Relaxed point defects in OsCa15O16 (Cmmm)

Each is one defect in a periodic cell, named by the atoms that it adds and removes. Nearby atoms may have rearranged, and its site needn't be the most stable one. Unless it was free, the lattice is the bulk crystal's, which may come from another functional.

One O vacancy (Ca30O31Os2, charge +2, atomic moments summing to 2 μB), loosely relaxed in r2SCAN:
63
Lattice="0 0 -9.5019 -6.7472 -6.6934 0 -6.7472 6.6934 0" pbc="T T T"
O -11.877 0.024 -7.349
O -1.621 0.024 -7.35
Ca -10.121 -1.657 -7.179
Ca -3.375 -1.657 -7.179
O -8.438 3.365 -7.175
O -5.058 3.364 -7.175
Ca -6.748 -4.996 -7.142
O -8.431 -3.355 -7.141
O -5.066 -3.355 -7.142
Ca -6.749 -1.666 -7.125
O -8.457 0.02 -7.146
O -5.04 0.019 -7.145
Ca -10.146 1.673 -7.141
Ca -6.748 1.672 -7.138
Ca -3.351 1.672 -7.141
Ca -6.748 5.021 -7.107
O -6.748 -5.063 -4.752
Ca -8.438 -3.324 -4.752
Ca -5.059 -3.324 -4.753
O -6.748 -1.67 -4.752
O -10.165 -1.644 -4.753
O -3.331 -1.644 -4.753
Ca -11.809 0.012 -4.753
Ca -8.432 0.001 -4.753
Ca -5.064 0.002 -4.752
Ca -1.687 0.013 -4.752
O -10.157 1.653 -4.752
O -6.748 1.696 -4.753
O -3.34 1.653 -4.752
Ca -8.45 3.334 -4.753
Ca -5.047 3.334 -4.753
O -6.748 5.059 -4.753
Ca -6.748 -4.996 -2.362
O -8.431 -3.355 -2.364
O -5.065 -3.355 -2.365
Ca -6.748 -1.666 -2.38
O -8.457 0.02 -2.36
O -5.04 0.02 -2.359
Ca -10.146 1.672 -2.364
Ca -6.748 1.673 -2.367
Ca -3.351 1.673 -2.362
Ca -6.749 5.021 -2.399
Ca -10.122 -1.656 -2.326
Ca -3.375 -1.656 -2.326
O -8.438 3.364 -2.33
O -5.059 3.365 -2.33
O -11.876 0.024 -2.156
O -1.62 0.024 -2.157
Ca -8.427 -3.366 -0.001
Ca -5.073 -3.366 -0.003
O -10.026 -1.81 -0.002
O -3.469 -1.811 -0.002
O -6.748 -1.725 -0.002
Ca -8.467 -0.043 -0.002
Ca -5.03 -0.043 -0.002
Os -12.074 0.126 -0.002
Os -1.421 0.127 -0.002
O -10.424 1.393 -0.002
O -3.071 1.391 -0.001
O -6.746 1.74 -0.002
Ca -8.423 3.457 -0.001
Ca -5.076 3.461 -0.001
O -6.748 5.319 -0.002

One O vacancy (Ca30O31Os2, charge +1, atomic moments summing to 1.1 μB), loosely relaxed in r2SCAN:
63
Lattice="0 0 -9.5019 -6.7472 -6.6934 0 -6.7472 6.6934 0" pbc="T T T"
O -11.861 0.02 -7.295
O -1.636 0.021 -7.296
Ca -10.134 -1.66 -7.179
Ca -3.363 -1.66 -7.179
Ca -10.163 1.668 -7.153
Ca -3.333 1.667 -7.152
O -8.444 3.351 -7.166
O -5.052 3.351 -7.166
Ca -6.748 5.045 -7.16
Ca -6.749 -5.009 -7.138
O -8.422 -3.346 -7.138
O -5.075 -3.346 -7.139
Ca -6.748 -1.657 -7.129
O -8.458 0.018 -7.142
O -5.039 0.017 -7.142
Ca -6.748 1.677 -7.138
O -6.748 -5.052 -4.752
Ca -8.437 -3.325 -4.752
Ca -5.06 -3.325 -4.753
O -6.748 -1.659 -4.752
O -10.153 -1.646 -4.753
O -3.343 -1.646 -4.752
Ca -11.82 0.001 -4.752
Ca -8.441 0.012 -4.752
Ca -5.055 0.012 -4.752
Ca -1.677 0.002 -4.753
O -10.159 1.658 -4.753
O -6.748 1.692 -4.752
O -3.338 1.658 -4.752
Ca -8.447 3.341 -4.753
Ca -5.049 3.341 -4.753
O -6.748 5.041 -4.753
Ca -6.748 -5.008 -2.366
O -8.422 -3.346 -2.367
O -5.075 -3.345 -2.368
Ca -6.748 -1.657 -2.376
O -8.458 0.018 -2.363
O -5.039 0.018 -2.362
Ca -10.163 1.668 -2.352
Ca -6.748 1.677 -2.366
Ca -3.334 1.668 -2.351
Ca -10.134 -1.659 -2.327
Ca -3.363 -1.659 -2.326
O -8.444 3.352 -2.34
O -5.052 3.352 -2.34
Ca -6.749 5.046 -2.345
O -11.861 0.021 -2.21
O -1.635 0.021 -2.209
Ca -8.444 -3.372 -0.002
Ca -5.055 -3.372 -0.003
O -10.03 -1.793 -0.002
O -3.464 -1.796 -0.002
O -6.749 -1.736 -0.002
Ca -8.468 -0.039 -0.002
Ca -5.03 -0.04 -0.002
Os -12.115 0.141 -0.002
Os -1.38 0.144 -0.002
O -10.377 1.442 -0.002
O -3.117 1.439 -0.001
O -6.746 1.719 -0.001
Ca -8.413 3.457 -0.002
Ca -5.084 3.461 -0.002
O -6.749 5.192 -0.002

One Ca vacancy (Ca29O32Os2, charge -2), loosely relaxed in r2SCAN:
63
Lattice="0 0 -9.5019 -6.7472 -6.6934 0 -6.7472 6.6934 0" pbc="T T T"
Ca -6.68 -5.036 -7.265
O -8.416 -3.369 -7.151
Ca -6.707 -1.717 -7.19
Ca -3.4 -1.687 -7.209
Ca -10.116 -1.649 -7.177
O -11.798 -0.02 -7.201
O -1.685 0.01 -7.193
Ca -3.342 1.648 -7.184
Ca -10.201 1.697 -7.237
O -8.436 3.366 -7.153
Ca -6.763 5.088 -7.204
O -8.437 0.012 -7.117
O -5.062 0.012 -7.131
Ca -6.761 1.681 -7.146
O -5.067 3.368 -7.143
O -5.064 -3.342 -7.014
O -6.749 -5.065 -4.751
Ca -8.404 -3.358 -4.754
Ca -5.063 -3.354 -4.755
O -10.127 -1.676 -4.751
O -6.762 -1.66 -4.753
O -3.351 -1.641 -4.75
Ca -11.8 0.011 -4.751
Ca -8.438 0.005 -4.752
Ca -5.063 -0.009 -4.752
Ca -1.685 0.007 -4.752
O -10.123 1.653 -4.751
O -6.745 1.696 -4.751
O -3.367 1.676 -4.752
Ca -8.461 3.355 -4.754
Ca -5.061 3.36 -4.752
O -6.748 5.045 -4.751
O -5.063 -3.343 -2.495
O -8.418 -3.368 -2.357
O -8.437 0.011 -2.387
O -5.062 0.01 -2.373
Ca -6.762 1.681 -2.355
O -8.435 3.367 -2.354
O -5.067 3.369 -2.361
Ca -6.708 -1.717 -2.315
Ca -3.399 -1.686 -2.292
Ca -10.118 -1.647 -2.324
O -11.798 -0.017 -2.303
O -1.686 0.01 -2.309
Ca -3.344 1.649 -2.32
Ca -10.2 1.698 -2.264
Ca -6.764 5.089 -2.298
Ca -6.682 -5.034 -2.239
O -6.719 -5.352 -0.001
Ca -8.32 -3.447 -0.004
O -10.093 -1.701 -0.001
O -6.859 -1.581 -0.002
O -3.259 -1.511 0.001
Ca -5.04 -0.062 -0.001
Os -11.757 -0.041 -0.001
Ca -8.483 0.005 -0.001
Os -1.708 0.036 0.001
O -10.132 1.561 -0.001
O -3.374 1.669 -0.001
O -6.76 1.755 0
Ca -8.557 3.39 -0.003
Ca -5.067 3.43 -0.001
O -6.78 5.235 -0.001

One Os vacancy (Ca30O32Os, charge -2), relaxed in r2SCAN:
63
Lattice="0 0 -9.5019 -6.7472 -6.6934 0 -6.7472 6.6934 0" pbc="T T T"
Ca -5.074 3.485 -9.5
Ca -6.724 -5.111 -7.237
Ca -3.349 -1.664 -7.174
Ca -10.159 -1.631 -7.19
O -1.71 0.002 -7.199
Ca -10.162 1.635 -7.19
Ca -3.349 1.668 -7.174
Ca -6.723 5.116 -7.238
O -8.427 -3.361 -7.116
O -5.065 -3.351 -7.143
Ca -6.756 -1.692 -7.147
O -8.424 0.003 -7.128
O -5.06 0.002 -7.124
Ca -6.754 1.697 -7.146
O -8.427 3.365 -7.117
O -5.064 3.356 -7.141
O -11.793 0.001 -6.994
O -6.773 -5.025 -4.753
Ca -8.435 -3.359 -4.751
Ca -5.064 -3.375 -4.752
O -10.103 -1.688 -4.753
O -6.741 -1.674 -4.753
O -3.376 -1.654 -4.752
Ca -11.813 0.003 -4.752
Ca -8.45 0.002 -4.75
Ca -5.063 0.002 -4.75
Ca -1.672 0.002 -4.753
O -10.103 1.693 -4.752
O -6.74 1.678 -4.753
O -3.376 1.658 -4.752
Ca -8.434 3.363 -4.752
O -6.773 5.029 -4.753
Ca -5.064 3.379 -4.749
O -11.793 0.003 -2.511
O -8.427 -3.361 -2.386
O -5.064 -3.351 -2.36
Ca -6.755 -1.693 -2.36
O -8.424 0.002 -2.374
O -5.061 0.002 -2.377
Ca -6.756 1.697 -2.359
O -8.427 3.366 -2.387
O -5.066 3.356 -2.358
Ca -6.725 -5.11 -2.269
Ca -3.35 -1.663 -2.332
Ca -10.161 -1.63 -2.315
O -1.71 0.003 -2.306
Ca -10.161 1.635 -2.314
Ca -3.351 1.669 -2.331
Ca -6.724 5.118 -2.268
O -6.884 -5.072 -0.002
Ca -5.077 -3.479 -0.001
Ca -8.428 -3.414 -0.001
O -9.996 -1.797 -0.002
O -6.717 -1.691 -0.002
O -3.367 -1.638 -0.001
Ca -8.513 0.003 0.001
Ca -5.031 0.003 0
Os -1.725 0.002 -0.002
O -3.368 1.645 -0.001
O -6.716 1.696 -0.002
O -9.995 1.804 -0.001
Ca -8.427 3.42 -0.001
O -6.881 5.076 -0.002

One interstitial O atom (Ca30O33Os2, charge -2), loosely relaxed in r2SCAN:
65
Lattice="0 0 -9.5019 -6.7472 -6.6934 0 -6.7472 6.6934 0" pbc="T T T"
O -10.068 -1.659 -9.485
O -3.427 -1.659 -9.485
Ca -8.432 3.454 -9.495
Ca -5.063 3.454 -9.495
O -6.747 -3.438 -8.541
Ca -6.748 -5.07 -7.278
Ca -6.746 -1.761 -7.224
O -11.811 -0.025 -7.221
O -1.685 -0.025 -7.219
Ca -6.747 5.064 -7.197
Ca -10.148 -1.648 -7.143
Ca -3.348 -1.648 -7.145
O -8.438 0.011 -7.123
O -5.058 0.012 -7.122
Ca -10.134 1.65 -7.148
Ca -6.749 1.666 -7.144
Ca -3.36 1.65 -7.15
O -8.4 3.352 -7.144
O -5.096 3.351 -7.144
O -8.706 -3.338 -6.929
O -4.788 -3.338 -6.928
Ca -11.817 0.011 -4.756
Ca -8.427 -0.016 -4.766
Ca -5.068 -0.017 -4.765
Ca -1.678 0.013 -4.757
Ca -8.448 3.35 -4.757
Ca -5.047 3.351 -4.757
O -6.748 5.036 -4.756
O -6.746 -5.054 -4.719
Ca -8.44 -3.353 -4.731
Ca -5.055 -3.351 -4.731
O -6.748 -1.681 -4.748
O -10.16 -1.64 -4.706
O -3.334 -1.639 -4.706
O -10.116 1.639 -4.722
O -3.38 1.639 -4.721
O -6.747 1.692 -4.746
O -8.433 -3.359 -2.353
O -5.061 -3.359 -2.353
Ca -6.748 -1.648 -2.357
O -8.465 0.035 -2.415
O -5.03 0.036 -2.414
Ca -6.748 1.676 -2.356
O -8.445 3.352 -2.357
O -5.051 3.351 -2.357
Ca -6.748 -5.048 -2.279
Ca -10.138 -1.636 -2.324
Ca -3.359 -1.635 -2.325
O -11.818 -0.02 -2.327
O -1.677 -0.02 -2.326
Ca -10.152 1.647 -2.344
Ca -3.344 1.648 -2.344
Ca -6.748 5.063 -2.321
O -6.747 -1.259 -0.195
O -6.749 -5.678 -0.119
Ca -8.523 -3.353 -0.003
Ca -4.972 -3.352 -0.004
Os -11.782 -0.146 -0.033
Os -1.713 -0.148 -0.032
Ca -8.473 0.051 -0.004
Ca -5.022 0.051 -0.004
O -10.2 1.583 -0.007
O -3.295 1.584 -0.007
O -6.747 1.825 0
O -6.746 5.114 -0.016

One interstitial O atom (Ca30O33Os2, charge -1, atomic moments summing to 1 μB), relaxed in r2SCAN:
65
Lattice="0 0 -9.5019 -6.7472 -6.6934 0 -6.7472 6.6934 0" pbc="T T T"
O -10.126 -1.593 -9.495
O -3.369 -1.593 -9.495
Ca -8.427 3.438 -9.489
Ca -5.068 3.438 -9.489
O -6.746 5.098 -9.495
O -6.747 -3.56 -8.653
Ca -6.747 -1.803 -7.271
O -11.822 -0.024 -7.256
O -1.674 -0.024 -7.256
Ca -6.748 -5.051 -7.23
Ca -6.747 5.042 -7.171
Ca -10.144 -1.646 -7.122
Ca -3.352 -1.647 -7.122
O -8.445 0.007 -7.13
O -5.051 0.007 -7.13
Ca -10.138 1.658 -7.141
Ca -6.748 1.653 -7.14
Ca -3.357 1.658 -7.142
O -8.411 3.349 -7.144
O -5.085 3.349 -7.145
O -8.672 -3.32 -6.952
O -4.824 -3.321 -6.952
O -6.747 -1.684 -4.75
Ca -8.42 -0.018 -4.773
Ca -5.075 -0.018 -4.773
Ca -8.446 3.341 -4.753
Ca -5.049 3.341 -4.753
O -6.747 -5.056 -4.705
Ca -8.438 -3.342 -4.734
Ca -5.057 -3.343 -4.734
O -10.168 -1.638 -4.713
O -3.327 -1.638 -4.712
Ca -11.818 0.01 -4.739
Ca -1.677 0.011 -4.74
O -10.127 1.638 -4.725
O -3.368 1.638 -4.724
O -6.748 1.691 -4.747
O -6.748 5.039 -4.747
O -8.441 -3.351 -2.351
O -5.054 -3.351 -2.351
Ca -10.127 -1.643 -2.354
Ca -3.369 -1.643 -2.355
O -8.463 0.031 -2.409
O -5.032 0.032 -2.409
Ca -6.748 1.675 -2.363
Ca -6.748 -5.012 -2.285
Ca -6.747 -1.643 -2.348
O -11.813 -0.026 -2.279
O -1.682 -0.027 -2.278
Ca -10.147 1.649 -2.346
Ca -3.348 1.65 -2.346
O -8.447 3.355 -2.348
O -5.048 3.355 -2.348
Ca -6.748 5.052 -2.32
O -6.749 -5.776 -0.163
O -6.747 -1.275 -0.153
Ca -8.557 -3.298 -0.004
Ca -4.937 -3.298 -0.005
Os -11.811 -0.133 -0.007
Os -1.684 -0.134 -0.006
Ca -8.467 0.068 -0.005
Ca -5.028 0.068 -0.005
O -10.232 1.577 -0.002
O -3.262 1.577 -0.001
O -6.747 1.822 -0.002

One interstitial Ca atom (Ca31O32Os2, charge +2), loosely relaxed in r2SCAN:
65
Lattice="0 0 -9.5019 -6.7472 -6.6934 0 -6.7472 6.6934 0" pbc="T T T"
O -7.088 -4.944 -9.484
Ca -5.143 -3.353 -9.49
Ca -8.51 -3.316 -9.475
O -3.4 -1.694 -9.497
Ca -4.992 -0.001 -9.498
O -3.401 1.694 -9.497
Ca -8.51 3.314 -9.476
Ca -5.143 3.349 -9.491
O -7.086 4.94 -9.484
Ca -12.933 -0.001 -8.712
O -1.657 -0.001 -7.265
O -8.452 -0.002 -7.189
Ca -3.382 1.658 -7.151
O -5.102 -3.383 -7.137
O -8.497 -3.296 -7.096
Ca -6.751 -1.654 -7.119
Ca -3.382 -1.661 -7.149
Ca -10.171 -1.638 -7.061
O -5.066 -0.002 -7.125
Ca -10.172 1.634 -7.064
Ca -6.751 1.651 -7.119
O -8.498 3.292 -7.097
O -5.102 3.38 -7.137
Ca -6.869 -4.861 -6.923
Ca -6.869 4.858 -6.923
O -11.852 -0.003 -6.849
O -10.126 -1.667 -4.752
O -6.74 -1.693 -4.765
Ca -8.396 -0.001 -4.785
O -10.126 1.665 -4.754
O -6.74 1.69 -4.765
O -6.79 -5.022 -4.657
Ca -8.453 -3.341 -4.727
Ca -5.06 -3.334 -4.718
O -3.369 -1.675 -4.748
Ca -11.842 -0.001 -4.668
Ca -5.052 -0.001 -4.747
Ca -1.725 -0.002 -4.683
O -3.368 1.671 -4.748
Ca -8.453 3.339 -4.728
Ca -5.059 3.33 -4.719
O -6.789 5.019 -4.657
Ca -9.983 -1.75 -2.52
O -8.32 -0.001 -2.452
Ca -9.981 1.749 -2.522
O -8.424 -3.35 -2.361
Ca -6.699 -1.683 -2.398
O -5.051 -0.001 -2.37
Ca -6.699 1.681 -2.399
O -8.424 3.349 -2.361
Ca -6.823 -5.015 -2.278
O -5.038 -3.409 -2.337
Ca -3.376 -1.655 -2.328
O -11.789 -0.001 -2.306
O -1.744 -0.002 -2.296
Ca -3.375 1.653 -2.329
O -5.038 3.406 -2.337
Ca -6.822 5.011 -2.278
Os -10.909 -0.001 -0.622
Os -1.952 0 -0.06
O -6.728 -1.701 -0.004
O -10.156 -1.635 -0.006
Ca -8.197 -0.001 -0.047
O -10.155 1.633 -0.006
O -6.728 1.699 -0.003

One interstitial Ca atom (Ca31O32Os2, charge +1, atomic moments summing to 0.8 μB), relaxed in r2SCAN:
65
Lattice="0 0 -9.5019 -6.7472 -6.6934 0 -6.7472 6.6934 0" pbc="T T T"
O -7.141 -4.956 -9.457
Ca -5.133 -3.368 -9.484
Ca -8.531 -3.299 -9.487
O -3.406 -1.689 -9.493
O -3.407 1.684 -9.494
Ca -8.482 3.347 -9.472
O -7.063 4.959 -9.485
O -10.084 1.794 -9.44
Ca -12.89 0.009 -8.744
Ca -3.387 -1.665 -7.15
O -8.451 -0.004 -7.186
O -1.684 0 -7.242
Ca -3.389 1.664 -7.155
O -5.118 -3.381 -7.122
O -8.505 -3.294 -7.092
Ca -6.761 -1.662 -7.124
Ca -10.185 -1.623 -7.115
O -5.072 -0.004 -7.123
Ca -10.179 1.64 -7.072
Ca -6.757 1.658 -7.128
O -8.487 3.308 -7.08
O -5.108 3.38 -7.14
Ca -6.884 -4.877 -6.928
Ca -6.864 4.885 -6.934
O -11.883 -0.005 -6.832
O -10.123 -1.679 -4.768
O -6.74 -1.696 -4.771
Ca -8.411 -0.015 -4.785
O -10.126 1.667 -4.758
O -6.743 1.681 -4.775
O -3.372 1.661 -4.751
O -6.794 -5.026 -4.653
Ca -8.463 -3.339 -4.71
Ca -5.068 -3.342 -4.716
O -3.375 -1.677 -4.745
Ca -5.059 -0.005 -4.745
Ca -1.721 -0.004 -4.679
Ca -8.45 3.337 -4.724
Ca -5.055 3.333 -4.723
O -6.799 5.01 -4.667
Ca -11.835 -0.014 -4.648
Ca -10.038 -1.727 -2.464
O -8.305 -0.01 -2.468
Ca -9.991 1.739 -2.516
O -8.415 -3.366 -2.366
Ca -6.711 -1.7 -2.4
O -5.047 -0.014 -2.372
Ca -6.704 1.673 -2.402
O -8.419 3.348 -2.367
O -5.055 3.351 -2.364
Ca -6.781 -5.056 -2.25
O -5.041 -3.404 -2.344
Ca -3.369 -1.663 -2.321
O -11.758 -0.122 -2.347
O -1.737 -0.009 -2.288
Ca -3.367 1.655 -2.326
Ca -6.786 5.012 -2.282
Os -10.86 0.158 -0.55
O -10.184 -1.706 -0.107
Ca -8.206 -0.004 -0.053
O -6.725 -1.704 -0.004
Ca -4.996 -0.002 0.001
Os -1.948 0.002 -0.044
O -6.72 1.694 -0.007
Ca -5.129 3.372 -0.009

One interstitial Os atom (Ca30O32Os3, charge +2), loosely relaxed in r2SCAN:
65
Lattice="0 0 -9.5019 -6.7472 -6.6934 0 -6.7472 6.6934 0" pbc="T T T"
Ca -8.352 -3.314 -9.49
O -6.655 -1.67 -9.487
O -3.169 -1.448 -9.488
Ca -5.036 0.01 -9.485
Os -1.725 0.029 -9.498
Ca -8.341 0.071 -9.487
O -3.172 1.54 -9.47
O -6.651 1.717 -9.464
O -9.969 1.86 -9.497
Ca -8.409 3.32 -9.497
O -9.884 -1.756 -9.434
Ca -5.003 3.343 -9.44
Os -11.188 -0.532 -8.715
O -1.65 -0.021 -7.26
Ca -6.692 -5.055 -7.176
O -5.019 -3.355 -7.168
O -8.345 -3.42 -7.105
Ca -6.685 -1.678 -7.115
Ca -3.319 -1.674 -7.131
O -8.45 -0.048 -7.113
O -5.011 -0.018 -7.117
Ca -3.317 1.61 -7.107
Ca -10.042 1.729 -7.115
Ca -6.698 1.655 -7.083
O -4.981 3.269 -7.061
O -8.352 3.37 -7.121
Ca -6.682 4.997 -7.125
O -11.669 0.053 -6.894
Ca -9.935 -1.88 -6.811
O -6.741 -5.029 -4.809
Ca -5.013 -3.333 -4.769
O -3.325 -1.651 -4.757
Ca -1.665 -0.005 -4.773
Ca -8.426 3.325 -4.758
O -6.726 5.032 -4.794
Ca -8.38 -3.354 -4.698
O -6.726 -1.675 -4.738
Ca -11.774 0.031 -4.676
Ca -8.409 0.024 -4.695
Ca -5.034 -0.004 -4.732
O -10.098 1.685 -4.713
O -6.717 1.67 -4.717
O -3.314 1.663 -4.728
Ca -5.037 3.305 -4.705
O -10.107 -1.682 -4.614
Ca -6.791 -4.864 -2.52
Ca -6.789 4.918 -2.518
O -8.462 -3.291 -2.357
O -5.046 -3.312 -2.362
Ca -3.343 -1.655 -2.375
Ca -6.724 -1.632 -2.358
O -11.967 0.123 -2.374
Ca -6.729 1.674 -2.352
Ca -3.352 1.679 -2.351
O -8.434 3.338 -2.405
Ca -10.134 -1.627 -2.304
O -8.434 0.016 -2.325
O -5.029 0.019 -2.349
O -1.685 0.03 -2.254
Ca -10.114 1.694 -2.307
O -5.043 3.368 -2.296
Os -12.823 -0.048 -0.443
O -6.88 -4.917 -0.201
O -7.112 5.022 -0.212
Ca -4.998 -3.376 -0.011

One interstitial Os atom (Ca30O32Os3, charge +1, atomic moments summing to 0.9 μB), loosely relaxed in r2SCAN:
65
Lattice="0 0 -9.5019 -6.7472 -6.6934 0 -6.7472 6.6934 0" pbc="T T T"
O -6.667 -1.646 -9.48
Ca -8.284 0.011 -9.49
Ca -5.017 0.013 -9.485
O -9.947 1.614 -9.465
O -6.639 1.719 -9.471
Ca -8.44 3.266 -9.49
O -3.164 1.49 -9.419
Ca -5.058 3.467 -9.445
Os -1.796 -0.197 -9.301
Os -11.274 -0.208 -8.809
Ca -6.707 -5.023 -7.233
O -1.709 -0.068 -7.159
O -8.377 -3.391 -7.135
O -5.004 -3.371 -7.135
Ca -6.683 -1.686 -7.124
Ca -3.355 -1.701 -7.107
O -8.398 -0.029 -7.095
O -5.015 -0.011 -7.103
Ca -3.329 1.634 -7.106
Ca -10.028 1.708 -7.052
Ca -6.691 1.663 -7.094
O -8.383 3.343 -7.103
O -4.991 3.32 -7.093
Ca -6.727 5.005 -7.147
Ca -9.985 -1.794 -6.955
O -11.707 0.016 -6.918
O -6.74 -5.034 -4.854
Ca -5.002 -3.336 -4.776
Ca -1.656 -0.016 -4.765
O -6.728 5.014 -4.754
Ca -8.399 -3.348 -4.745
O -10.098 -1.681 -4.691
O -6.712 -1.688 -4.739
O -3.318 -1.658 -4.749
Ca -11.789 0.003 -4.687
Ca -8.385 0.004 -4.71
Ca -5.025 -0.006 -4.725
O -10.088 1.658 -4.706
O -6.701 1.676 -4.722
O -3.312 1.652 -4.71
Ca -8.408 3.327 -4.726
Ca -5.026 3.323 -4.709
Ca -6.721 -4.842 -2.567
O -8.459 -3.304 -2.397
O -4.974 -3.304 -2.442
Ca -6.696 -1.659 -2.351
Ca -3.331 -1.668 -2.366
Ca -10.109 -1.637 -2.354
O -8.398 0.002 -2.353
O -5.015 0.018 -2.355
O -11.932 0.053 -2.392
O -8.43 3.312 -2.369
Ca -6.767 4.945 -2.413
Ca -10.122 1.646 -2.323
Ca -6.707 1.672 -2.349
Ca -3.315 1.655 -2.309
O -5.013 3.361 -2.294
O -1.645 -0.023 -2.179
Os -13.155 0.203 -0.38
O -6.589 -4.547 -0.347
Ca -8.376 -3.341 -0.018
Ca -4.911 -3.315 -0.003
O -3.401 -1.661 -0.006
O -9.954 -1.617 -0.007
O -7.001 4.88 -0.04

O in place of one Ca atom (Ca29O33Os2, charge -2), loosely relaxed in r2SCAN:
64
Lattice="0 0 -9.5019 -6.7472 -6.6934 0 -6.7472 6.6934 0" pbc="T T T"
Ca -3.492 -1.777 -7.362
Ca -6.698 -5.038 -7.242
O -8.451 -3.381 -7.151
Ca -10.148 -1.673 -7.165
Ca -6.716 -1.75 -7.209
O -11.83 -0.059 -7.204
O -1.69 0.027 -7.24
Ca -3.366 1.632 -7.161
Ca -10.254 1.655 -7.219
O -8.475 3.311 -7.152
O -5.095 3.334 -7.159
Ca -6.823 5.052 -7.22
O -8.47 -0.016 -7.114
O -5.08 0.006 -7.142
Ca -6.798 1.65 -7.132
O -5.121 -3.41 -6.958
O -6.797 -5.105 -4.756
Ca -8.423 -3.378 -4.755
Ca -5.079 -3.369 -4.758
O -10.163 -1.706 -4.754
O -6.79 -1.679 -4.755
O -3.377 -1.667 -4.754
Ca -5.071 -0.058 -4.754
Ca -11.844 -0.015 -4.756
Ca -8.462 -0.023 -4.753
Ca -1.727 -0.032 -4.758
O -10.154 1.608 -4.755
O -6.765 1.667 -4.754
O -3.393 1.654 -4.753
Ca -8.518 3.331 -4.754
Ca -5.098 3.336 -4.755
O -6.788 5.012 -4.755
O -5.123 -3.409 -2.558
O -8.45 -3.38 -2.359
O -8.471 -0.016 -2.392
O -5.078 0.007 -2.367
Ca -6.798 1.649 -2.376
O -8.474 3.311 -2.356
Ca -6.699 -5.037 -2.271
Ca -10.15 -1.673 -2.342
Ca -6.715 -1.748 -2.302
O -11.83 -0.058 -2.31
O -1.689 0.027 -2.266
Ca -3.366 1.634 -2.346
Ca -10.256 1.657 -2.289
O -5.096 3.334 -2.35
Ca -6.823 5.053 -2.291
Ca -3.489 -1.776 -2.15
O -6.602 -5.323 -0.005
Ca -8.36 -3.357 -0.004
O -4.3 -2.149 -0.008
O -10.129 -1.755 -0.003
O -6.986 -1.58 -0.003
O -2.47 -1.403 0
Os -11.704 -0.066 -0.006
Ca -5.168 -0.093 -0.003
Ca -8.545 -0.037 -0.002
Os -1.586 0.228 -0.003
O -10.148 1.496 -0.004
O -3.249 1.57 -0.002
O -6.78 1.729 -0.003
Ca -8.668 3.181 -0.003
Ca -5.144 3.459 -0.003
O -6.671 5.315 -0.005

O in place of one Ca atom (Ca29O33Os2, charge -4), loosely relaxed in r2SCAN:
64
Lattice="0 0 -9.5019 -6.7472 -6.6934 0 -6.7472 6.6934 0" pbc="T T T"
Ca -8.544 0.111 -9.5
Ca -4.944 0.065 -9.49
O -10.287 1.465 -9.497
O -6.788 -0.978 -9.436
Ca -6.531 -4.814 -7.7
Ca -6.63 -1.768 -7.406
Ca -3.371 -1.67 -7.217
Ca -10.1 -1.635 -7.157
O -11.795 -0.032 -7.226
O -1.656 -0.024 -7.226
Ca -10.185 1.697 -7.198
Ca -6.743 1.651 -7.174
Ca -6.745 5.095 -7.216
O -8.441 -3.342 -7.136
O -8.468 0.046 -7.095
O -5 0.05 -7.1
Ca -3.275 1.642 -7.144
O -8.426 3.342 -7.14
O -5.025 3.341 -7.136
O -4.94 -3.315 -6.968
Ca -5.086 -3.343 -4.763
O -10.128 -1.661 -4.756
O -6.734 -1.656 -4.813
O -3.295 -1.614 -4.76
Ca -1.612 0.041 -4.762
Ca -11.826 0.056 -4.757
O -10.103 1.638 -4.757
O -6.725 1.698 -4.751
O -3.33 1.668 -4.753
Ca -5.03 3.347 -4.752
Ca -8.456 3.352 -4.753
O -6.72 5.028 -4.758
O -6.724 -5.042 -4.715
Ca -8.322 -3.345 -4.749
Ca -5.063 -0.053 -4.742
Ca -8.393 -0.025 -4.742
O -4.923 -3.325 -2.577
O -8.466 -3.339 -2.387
Ca -10.095 -1.638 -2.35
O -8.462 0.04 -2.386
O -5.012 0.03 -2.378
Ca -3.286 1.637 -2.358
O -8.425 3.339 -2.369
O -5.029 3.335 -2.37
Ca -3.368 -1.674 -2.305
O -11.792 -0.044 -2.293
O -1.659 -0.03 -2.296
Ca -6.746 1.641 -2.332
Ca -10.193 1.695 -2.296
Ca -6.746 5.085 -2.301
Ca -6.575 -4.863 -1.929
Ca -6.583 -1.857 -1.938
O -6.481 -3.467 -0.105
O -6.726 -5.92 -0.037
Ca -8.54 -3.341 -0.001
O -10.017 -1.678 -0.001
O -3.446 -1.613 -0.008
Os -11.755 -0.268 -0.008
Os -1.72 -0.222 -0.009
O -3.255 1.592 -0.001
O -6.782 1.911 -0.003
Ca -8.577 3.437 -0.004
Ca -5.076 3.45 -0.003
O -6.8 5.002 -0.008
